Relaxed surfaces of Mn5CuSb3 (P4/nmm)

Miller indices refer to the conventional cell with roughly a = 4.1 Å, c = 19.4 Å. A slab's termination, or an adsorbate's site, needn't be the most stable one. Unless it was free, the lattice is the bulk crystal's, which may come from another functional.

A (001) slab (4 Cu, 20 Mn and 12 Sb atoms), relaxed in r2SCAN:
36
Lattice="4.1495 0 0 0 4.1495 0 0 0 50.5949" pbc="T T F"
Sb 1.037 1.037 7.041
Cu 3.112 3.112 7.473
Mn 3.112 1.037 8.965
Mn 1.037 3.112 8.965
Sb 3.112 3.112 10.895
Mn 1.037 1.037 10.958
Mn 3.112 3.112 13.671
Sb 1.037 1.037 13.762
Mn 3.112 1.037 15.6
Mn 1.037 3.112 15.6
Sb 3.112 3.112 17.437
Mn 1.037 1.037 17.528
Mn 3.112 3.112 20.234
Sb 1.037 1.037 20.307
Mn 3.112 1.037 22.217
Mn 1.037 3.112 22.217
Cu 1.037 1.037 23.862
Sb 3.112 3.112 24.056
Sb 1.037 1.037 26.54
Cu 3.112 3.112 26.733
Mn 3.112 1.037 28.378
Mn 1.037 3.112 28.378
Sb 3.112 3.112 30.288
Mn 1.037 1.037 30.362
Mn 3.112 3.112 33.067
Sb 1.037 1.037 33.158
Mn 3.112 1.037 34.995
Mn 1.037 3.112 34.995
Sb 3.112 3.112 36.833
Mn 1.037 1.037 36.924
Mn 3.112 3.112 39.636
Sb 1.037 1.037 39.699
Mn 3.112 1.037 41.63
Mn 1.037 3.112 41.63
Cu 1.037 1.037 43.122
Sb 3.112 3.112 43.553

A (201) slab (12 Cu, 60 Mn and 36 Sb atoms), relaxed in r2SCAN with the first 42 atoms held:
108
Lattice="4.1495 0 0 0 39.0143 0 0 0 26.6578" pbc="T T F"
Sb 3.112 17.129 11.07
Mn 1.037 36.547 11.061
Mn 1.037 18.956 11.266
Mn 3.112 38.463 11.266
Sb 1.037 1.275 11.461
Mn 3.112 20.872 11.471
Mn 1.037 4.056 11.759
Sb 3.112 23.633 11.766
Mn 3.112 6.03 11.97
Mn 1.037 25.537 11.97
Cu 3.112 27.168 12.144
Sb 1.037 7.86 12.166
Sb 3.112 29.831 12.429
Cu 1.037 10.522 12.45
Mn 3.112 12.153 12.625
Mn 1.037 31.66 12.625
Sb 1.037 14.057 12.829
Mn 3.112 33.634 12.836
Mn 1.037 16.819 13.124
Sb 3.112 36.415 13.133
Mn 3.112 18.735 13.329
Mn 1.037 38.242 13.329
Mn 3.112 1.144 13.534
Sb 1.037 20.562 13.524
Sb 3.112 3.906 13.829
Mn 1.037 23.343 13.822
Mn 1.037 5.81 14.033
Mn 3.112 25.317 14.033
Cu 3.112 7.44 14.207
Sb 1.037 27.146 14.229
Sb 3.112 10.103 14.492
Cu 1.037 29.809 14.513
Mn 1.037 11.932 14.688
Mn 3.112 31.44 14.688
Mn 3.112 13.906 14.899
Sb 1.037 33.344 14.891
Sb 3.112 16.687 15.196
Mn 1.037 36.105 15.187
Mn 1.037 18.514 15.392
Mn 3.112 38.021 15.392
Sb 1.037 0.834 15.587
Mn 3.112 20.43 15.597
Sb 1.037 1.68 7.185
Mn 3.112 38.969 7.197
Sb 3.112 24.494 7.457
Mn 3.112 6.328 7.74
Mn 1.037 4.39 7.855
Sb 1.037 8.128 7.903
Mn 1.037 26.288 7.877
Sb 3.112 30.537 8.176
Mn 1.037 32.3 8.417
Mn 3.112 12.523 8.479
Sb 1.037 14.348 8.493
Cu 3.112 27.955 8.565
Cu 1.037 10.635 8.753
Mn 3.112 18.969 8.927
Mn 3.112 34.06 8.926
Sb 3.112 36.847 8.855
Mn 1.037 17.057 9.182
Sb 1.037 20.761 9.197
Mn 3.112 22.435 9.194
Mn 1.037 38.653 9.225
Mn 3.112 1.622 9.35
Mn 1.037 24.087 9.539
Sb 3.112 4.329 9.76
Mn 1.037 6.255 9.915
Cu 3.112 7.873 9.904
Mn 3.112 25.824 9.931
Sb 1.037 27.717 10.245
Cu 1.037 30.342 10.201
Sb 3.112 10.485 10.395
Mn 1.037 12.417 10.574
Mn 3.112 14.373 10.635
Mn 3.112 31.891 10.579
Sb 1.037 33.811 10.825
Sb 3.112 23.165 15.833
Mn 1.037 3.589 16.023
Mn 3.112 5.546 16.084
Mn 1.037 25.086 16.079
Sb 1.037 7.478 16.263
Sb 3.112 29.259 16.413
Cu 3.112 26.635 16.457
Mn 3.112 11.708 16.742
Mn 1.037 31.153 16.727
Cu 1.037 10.09 16.753
Sb 1.037 13.633 16.898
Mn 3.112 32.89 17.118
Mn 1.037 16.34 17.309
Mn 3.112 18.324 17.433
Mn 3.112 0.906 17.476
Mn 1.037 34.542 17.464
Sb 3.112 36.216 17.46
Mn 1.037 22.917 17.732
Mn 1.037 38.008 17.731
Sb 1.037 20.13 17.803
Cu 3.112 7.328 17.905
Cu 1.037 29.022 18.093
Sb 3.112 3.614 18.165
Mn 1.037 5.439 18.179
Mn 3.112 24.676 18.241
Sb 1.037 26.439 18.482
Sb 3.112 9.834 18.755
Mn 3.112 13.573 18.803
Mn 3.112 30.689 18.78
Mn 1.037 11.634 18.918
Sb 1.037 32.483 19.201
Sb 3.112 16.282 19.473
Mn 1.037 18.008 19.461

A (203) slab (12 Cu, 60 Mn and 36 Sb atoms), relaxed in r2SCAN:
108
Lattice="4.1495 0 0 0 40.7414 0 0 0 26.1331" pbc="T T F"
Mn 3.112 40.706 6.945
Sb 1.037 1.666 7.258
Mn 3.112 27.063 7.308
Mn 1.037 6.737 7.409
Sb 1.037 14.936 7.516
Sb 1.037 28.73 7.617
Sb 3.112 38.287 8.068
Cu 3.112 8.197 8.167
Sb 3.112 10.801 8.435
Sb 3.112 24.575 8.412
Mn 1.037 4.103 8.621
Mn 1.037 40.005 8.834
Mn 1.037 12.567 8.852
Mn 3.112 5.922 9.124
Cu 1.037 30.852 9.094
Mn 3.112 32.642 9.145
Mn 1.037 17.048 9.178
Mn 1.037 26.376 9.171
Mn 3.112 1.188 9.324
Mn 3.112 14.443 9.293
Sb 1.037 34.346 9.305
Mn 3.112 35.972 9.45
Sb 1.037 20.599 9.53
Mn 3.112 19.027 9.665
Mn 3.112 22.221 9.747
Cu 3.112 27.992 9.698
Sb 1.037 7.796 9.94
Mn 1.037 37.629 10.062
Cu 1.037 10.395 10.332
Mn 1.037 23.91 10.394
Sb 3.112 3.581 10.591
Sb 3.112 30.402 10.718
Mn 3.112 39.399 10.742
Mn 3.112 11.857 10.982
Sb 3.112 16.706 11.026
Mn 3.112 25.721 11.048
Mn 1.037 5.355 11.146
Mn 1.037 32.259 11.217
Sb 1.037 0.419 11.345
Sb 1.037 13.598 11.539
Mn 1.037 18.567 11.568
Cu 3.112 6.927 11.675
Sb 1.037 27.468 11.74
Mn 3.112 34.092 11.668
Mn 3.112 20.37 12.103
Sb 3.112 36.891 12.074
Sb 3.112 9.475 12.45
Sb 3.112 23.157 12.399
Mn 1.037 2.883 12.609
Cu 1.037 30.03 12.628
Mn 1.037 38.701 12.624
Mn 1.037 16.038 12.879
Mn 1.037 11.187 12.968
Mn 1.037 24.998 12.965
Mn 3.112 4.747 13.154
Mn 3.112 31.678 13.153
Mn 3.112 40.638 13.242
Mn 3.112 13.051 13.513
Mn 3.112 17.974 13.497
Cu 3.112 26.645 13.49
Sb 1.037 6.459 13.673
Sb 1.037 33.518 13.72
Sb 1.037 19.784 14.046
Mn 1.037 36.306 14.017
Cu 1.037 9.007 14.448
Sb 3.112 29.208 14.378
Mn 1.037 22.584 14.451
Sb 3.112 2.336 14.583
Mn 3.112 38.109 14.552
Sb 3.112 15.516 14.776
Mn 3.112 24.417 14.901
Mn 3.112 10.579 14.976
Mn 1.037 4.077 15.14
Mn 1.037 30.955 15.07
Sb 1.037 39.97 15.095
Mn 1.037 17.276 15.379
Sb 1.037 26.274 15.4
Sb 1.037 12.353 15.532
Mn 3.112 32.765 15.724
Cu 3.112 5.538 15.791
Mn 3.112 19.047 16.058
Sb 3.112 8.138 16.182
Cu 1.037 28.683 16.421
Mn 1.037 34.454 16.371
Mn 1.037 37.648 16.455
Sb 3.112 36.076 16.59
Mn 1.037 20.704 16.67
Mn 1.037 1.49 16.829
Mn 1.037 14.747 16.797
Sb 3.112 22.331 16.814
Mn 3.112 30.3 16.947
Mn 3.112 39.627 16.943
Mn 1.037 10.012 16.999
Mn 1.037 24.035 16.974
Cu 3.112 25.824 17.024
Mn 3.112 3.367 17.271
Mn 3.112 16.671 17.287
Mn 3.112 11.831 17.502
Sb 1.037 5.132 17.687
Sb 1.037 32.1 17.706
Cu 1.037 7.736 17.955
Sb 1.037 18.389 18.053
Sb 3.112 27.946 18.501
Sb 3.112 0.997 18.605
Mn 3.112 9.197 18.713
Mn 1.037 29.613 18.81
Sb 3.112 14.269 18.863
Mn 1.037 15.971 19.175

A (100) slab (12 Cu, 60 Mn and 36 Sb atoms), relaxed in r2SCAN with the first 36 atoms held:
108
Lattice="4.1495 0 0 0 38.793 0 0 0 24.6536" pbc="T T F"
Mn 3.112 0 11.289
Mn 1.037 1.927 11.289
Sb 1.037 4.705 11.289
Mn 3.112 6.619 11.289
Cu 1.037 8.26 11.289
Sb 1.037 10.937 11.289
Mn 3.112 12.777 11.289
Mn 1.037 14.762 11.289
Sb 1.037 17.559 11.289
Mn 3.112 19.397 11.289
Mn 1.037 21.324 11.289
Sb 1.037 24.101 11.289
Mn 3.112 26.016 11.289
Cu 1.037 27.656 11.289
Sb 1.037 30.334 11.289
Mn 3.112 32.174 11.289
Mn 1.037 34.159 11.289
Sb 1.037 36.956 11.289
Mn 1.037 0 13.364
Sb 3.112 1.837 13.364
Mn 3.112 4.634 13.364
Mn 1.037 6.619 13.364
Sb 3.112 8.459 13.364
Cu 3.112 11.137 13.364
Mn 1.037 12.777 13.364
Sb 3.112 14.692 13.364
Mn 3.112 17.469 13.364
Mn 1.037 19.397 13.364
Sb 3.112 21.234 13.364
Mn 3.112 24.031 13.364
Mn 1.037 26.016 13.364
Sb 3.112 27.856 13.364
Cu 3.112 30.533 13.364
Mn 1.037 32.174 13.364
Sb 3.112 34.089 13.364
Mn 3.112 36.866 13.364
Mn 3.112 0.202 6.945
Mn 3.112 19.599 6.945
Sb 1.037 4.886 6.953
Sb 1.037 11.16 7.013
Sb 1.037 17.735 6.953
Sb 1.037 24.282 6.953
Sb 1.037 30.556 7.013
Sb 1.037 37.132 6.953
Mn 3.112 6.712 7.126
Mn 3.112 12.977 7.07
Mn 3.112 26.108 7.126
Mn 3.112 32.373 7.07
Mn 1.037 2.112 7.381
Mn 1.037 14.956 7.414
Mn 1.037 21.508 7.381
Mn 1.037 34.353 7.414
Cu 1.037 8.576 7.608
Cu 1.037 27.973 7.608
Cu 3.112 11.19 9.035
Mn 3.112 17.519 8.998
Cu 3.112 30.586 9.035
Mn 3.112 36.915 8.998
Mn 3.112 4.653 9.07
Mn 3.112 24.05 9.07
Mn 1.037 0 9.199
Mn 1.037 6.591 9.219
Mn 1.037 12.801 9.218
Mn 1.037 19.397 9.199
Mn 1.037 25.987 9.219
Mn 1.037 32.198 9.218
Sb 3.112 1.884 9.276
Sb 3.112 8.531 9.253
Sb 3.112 14.764 9.291
Sb 3.112 21.28 9.276
Sb 3.112 27.928 9.253
Sb 3.112 34.16 9.291
Sb 1.037 4.633 15.362
Mn 3.112 6.595 15.435
Sb 1.037 10.865 15.401
Mn 3.112 12.806 15.434
Sb 1.037 17.513 15.378
Sb 1.037 24.029 15.362
Mn 3.112 25.992 15.435
Sb 1.037 30.262 15.401
Mn 3.112 32.202 15.434
Sb 1.037 36.909 15.378
Mn 3.112 0 15.455
Mn 3.112 19.396 15.455
Cu 1.037 8.207 15.619
Mn 1.037 14.743 15.584
Cu 1.037 27.604 15.619
Mn 1.037 34.14 15.584
Mn 1.037 1.878 15.656
Mn 1.037 21.274 15.656
Cu 3.112 10.82 17.046
Cu 3.112 30.217 17.046
Mn 3.112 4.44 17.239
Mn 3.112 23.837 17.239
Mn 3.112 17.285 17.272
Mn 3.112 36.681 17.272
Mn 1.037 12.685 17.528
Mn 1.037 32.081 17.528
Mn 1.037 6.42 17.583
Sb 3.112 8.237 17.641
Mn 1.037 25.816 17.583
Sb 3.112 27.633 17.641
Sb 3.112 1.661 17.7
Sb 3.112 14.511 17.7
Mn 1.037 19.194 17.708
Sb 3.112 21.058 17.7
Sb 3.112 33.907 17.7
Mn 1.037 38.591 17.708

A (201) slab (12 Cu, 60 Mn and 36 Sb atoms, net moment 0.4 μB), relaxed in r2SCAN with the first 40 atoms held:
108
Lattice="4.1495 0 0 0 39.0143 0 0 0 26.4623" pbc="T T F"
Sb 3.112 17.129 11.07
Mn 1.037 36.547 11.061
Mn 1.037 18.956 11.266
Mn 3.112 38.463 11.266
Sb 1.037 1.275 11.461
Mn 3.112 20.872 11.471
Mn 1.037 4.056 11.759
Sb 3.112 23.633 11.766
Mn 3.112 6.03 11.97
Mn 1.037 25.537 11.97
Cu 3.112 27.168 12.144
Sb 1.037 7.86 12.166
Sb 3.112 29.831 12.429
Cu 1.037 10.522 12.45
Mn 3.112 12.153 12.625
Mn 1.037 31.66 12.625
Sb 1.037 14.057 12.829
Mn 3.112 33.634 12.836
Mn 1.037 16.819 13.124
Sb 3.112 36.415 13.133
Mn 3.112 18.735 13.329
Mn 1.037 38.242 13.329
Mn 3.112 1.144 13.534
Sb 1.037 20.562 13.524
Sb 3.112 3.906 13.829
Mn 1.037 23.343 13.822
Mn 1.037 5.81 14.033
Mn 3.112 25.317 14.033
Cu 3.112 7.44 14.207
Sb 1.037 27.146 14.229
Sb 3.112 10.103 14.492
Cu 1.037 29.809 14.513
Mn 1.037 11.932 14.688
Mn 3.112 31.44 14.688
Mn 3.112 13.906 14.899
Sb 1.037 33.344 14.891
Sb 3.112 16.687 15.196
Mn 1.037 36.105 15.187
Mn 1.037 18.514 15.392
Mn 3.112 38.021 15.392
Mn 1.037 19.554 7.098
Sb 1.037 1.676 7.187
Mn 3.112 38.962 7.202
Sb 3.112 24.208 7.488
Mn 3.112 21.366 7.587
Mn 3.112 6.331 7.742
Mn 1.037 26.019 7.839
Mn 1.037 4.388 7.856
Sb 1.037 8.133 7.907
Sb 3.112 30.455 8.205
Mn 1.037 32.242 8.409
Mn 3.112 12.556 8.478
Sb 1.037 14.397 8.52
Cu 3.112 27.829 8.507
Cu 1.037 10.649 8.743
Mn 3.112 34.037 8.918
Sb 3.112 36.837 8.857
Mn 1.037 17.215 9.01
Mn 3.112 19.092 9.103
Mn 1.037 38.648 9.226
Mn 3.112 1.621 9.349
Sb 1.037 21.057 9.509
Mn 1.037 23.803 9.566
Sb 3.112 4.328 9.76
Mn 1.037 6.256 9.914
Cu 3.112 7.875 9.91
Mn 3.112 25.703 9.903
Sb 1.037 27.633 10.139
Cu 1.037 30.288 10.21
Sb 3.112 10.493 10.381
Mn 1.037 12.426 10.569
Mn 3.112 14.394 10.634
Mn 3.112 31.869 10.571
Sb 1.037 33.797 10.814
Sb 1.037 0.91 15.503
Mn 3.112 20.389 15.742
Sb 3.112 23.142 15.805
Mn 1.037 3.63 16.042
Mn 3.112 5.558 16.088
Mn 1.037 25.071 16.077
Sb 1.037 7.479 16.26
Cu 3.112 26.626 16.441
Sb 3.112 29.252 16.419
Cu 1.037 10.084 16.701
Mn 3.112 11.708 16.737
Mn 1.037 31.142 16.726
Sb 1.037 13.654 16.869
Mn 3.112 32.894 17.11
Mn 3.112 0.952 17.402
Mn 1.037 34.558 17.464
Sb 3.112 36.238 17.479
Mn 1.037 16.339 17.6
Mn 3.112 18.261 17.619
Mn 1.037 38.041 17.616
Mn 1.037 22.81 17.668
Sb 1.037 20.051 17.764
Cu 3.112 7.348 17.91
Cu 1.037 29.006 18.098
Sb 3.112 3.634 18.172
Mn 1.037 5.464 18.195
Mn 3.112 24.652 18.201
Sb 1.037 26.417 18.478
Mn 3.112 13.705 18.733
Sb 3.112 9.844 18.779
Mn 1.037 11.626 18.827
Mn 3.112 30.691 18.778
Sb 1.037 32.489 19.187
Sb 3.112 16.298 19.474
